Relaxed point defects in CoSi2 (Fm-3m)

Each is one defect in a periodic cell, named by the atoms that it adds and removes. Nearby atoms may have rearranged, and its site needn't be the most stable one. Unless it was free, the lattice is the bulk crystal's, which may come from another functional.

One interstitial He atom (Co16HeSi32), relaxed in r2SCAN with the lattice free:
49
Lattice="-5.3242 5.3242 5.3242 -5.3242 -5.3242 5.3242 5.3242 -5.3242 5.3242" pbc="T T T"
Si -1.327 -1.328 1.36
Co 0.003 -2.659 2.688
Co -2.659 0.003 2.688
Si -3.97 -3.971 4.039
Si -1.325 -3.99 4.019
Si 1.331 -3.99 4.019
Si -3.99 -1.325 4.019
Si -1.327 -1.328 4.016
Si -3.99 1.331 4.019
Co -5.321 -5.321 5.361
Co 0.003 -5.321 5.35
Co -2.659 -2.659 5.35
Co -5.321 0.003 5.35
Si -3.99 -6.652 6.685
Si -1.327 -6.649 6.682
Si 1.334 -6.649 6.682
Si -6.651 -3.99 6.685
Si -3.99 -3.99 6.685
Si -1.327 -3.993 6.682
Si 1.334 -3.993 6.682
Si -6.649 -1.328 6.682
Si -3.993 -1.328 6.682
Si -1.347 -1.347 6.662
Si -6.649 1.334 6.682
Si -3.993 1.334 6.682
Co 0.003 -7.973 8.012
Co -2.659 -5.321 8.012
Co -5.321 -2.659 8.012
Co 0.003 -2.669 8.012
Co -7.972 0.003 8.012
Co -2.669 0.003 8.012
Si -3.99 -6.652 9.34
Si -1.327 -6.649 9.343
Si -6.651 -3.99 9.34
Si -3.99 -3.99 9.34
Si -1.327 -3.993 9.343
Si -6.649 -1.328 9.343
Si -3.993 -1.328 9.343
Si -1.347 -9.295 9.363
Si -9.295 -1.347 9.363
Si -1.347 -1.347 9.363
Co -2.659 -7.983 10.675
Co -5.321 -5.321 10.664
Co -7.983 -2.659 10.675
Co -2.659 -2.659 10.675
Si -3.97 -6.671 11.986
Si -6.671 -3.971 11.986
Si -3.97 -3.971 11.986
He -5.321 -5.321 13.337

One interstitial Cu atom (Co27CuSi54), relaxed in r2SCAN with the lattice free:
82
Lattice="7.9775 0 -7.9942 -7.9775 -7.9942 0 15.9551 15.9884 -15.9885" pbc="T T T"
Si 17.241 9.323 -22.66
Si 19.912 12.002 -22.659
Si 22.576 14.662 -22.664
Co 18.597 13.31 -21.311
Si 14.601 6.668 -20.01
Si 14.601 9.319 -20.01
Si 17.251 9.32 -19.996
Si 17.25 11.991 -19.992
Si 19.92 11.991 -19.992
Si 19.912 14.657 -20.004
Co 13.257 5.321 -18.668
Co 18.597 10.671 -18.673
Co 15.928 7.993 -18.593
Si 11.899 6.62 -17.369
Si 11.899 9.367 -17.369
Si 14.602 9.434 -17.436
Si 17.315 9.386 -17.388
Si 11.935 3.985 -17.326
Si 14.601 12.008 -17.321
Si 17.251 11.994 -17.322
Si 17.241 14.658 -17.324
Co 10.605 5.337 -15.995
Cu 13.284 7.993 -15.995
Co 15.827 7.993 -15.995
Co 15.928 10.591 -15.995
Si 9.274 4 -14.668
Si 11.935 3.985 -14.665
Si 9.263 6.664 -14.666
Si 14.601 12.008 -14.669
Si 6.624 1.44 -14.554
Si 9.337 1.392 -14.603
Si 11.899 6.62 -14.621
Si 11.899 9.367 -14.621
Co 7.95 -0.001 -13.397
Co 10.619 2.677 -13.317
Co 7.947 5.336 -13.338
Co 13.257 5.321 -13.322
Co 10.605 7.993 -13.339
Co 13.257 10.666 -13.322
Si 6.624 -1.327 -11.98
Si 6.624 1.325 -11.98
Si 9.274 1.326 -11.994
Si 6.619 3.996 -11.998
Si 9.273 3.996 -11.998
Si 11.942 3.996 -11.998
Si 9.274 6.666 -12.002
Si 11.935 6.663 -11.986
Si 11.935 9.324 -11.986
Co 5.29 -0.001 -10.656
Co 7.947 2.657 -10.658
Co 10.619 5.316 -10.679
Si 6.624 6.552 -9.442
Si 9.337 6.601 -9.393
Si 3.957 -3.986 -9.331
Si 3.952 -1.324 -9.324
Si 6.621 -1.326 -9.326
Si 3.952 1.322 -9.324
Si 6.621 1.324 -9.326
Si 9.263 1.328 -9.33
Si 6.624 3.979 -9.327
Si 9.274 3.992 -9.328
Co 2.628 -5.339 -8.001
Co 5.29 -2.655 -8.001
Co 2.53 -0.001 -8.001
Co 7.948 -0.001 -8.001
Co 5.29 2.654 -8.001
Co 7.95 5.396 -8.001
Si 1.296 -4.002 -6.674
Si 3.952 -1.324 -6.678
Si 3.952 1.322 -6.678
Si 6.621 1.324 -6.676
Si 6.624 3.979 -6.675
Si -1.354 -1.442 -6.56
Si 1.36 -1.393 -6.608
Co -0.031 -5.338 -5.343
Co 5.29 -0.001 -5.346
Si -1.358 -3.998 -4.004
Si 1.296 -1.328 -4
Si 3.957 1.33 -4.015
Co -2.698 -5.322 -2.679
Co -0.031 -2.658 -2.664
Co 2.628 -0.001 -2.663
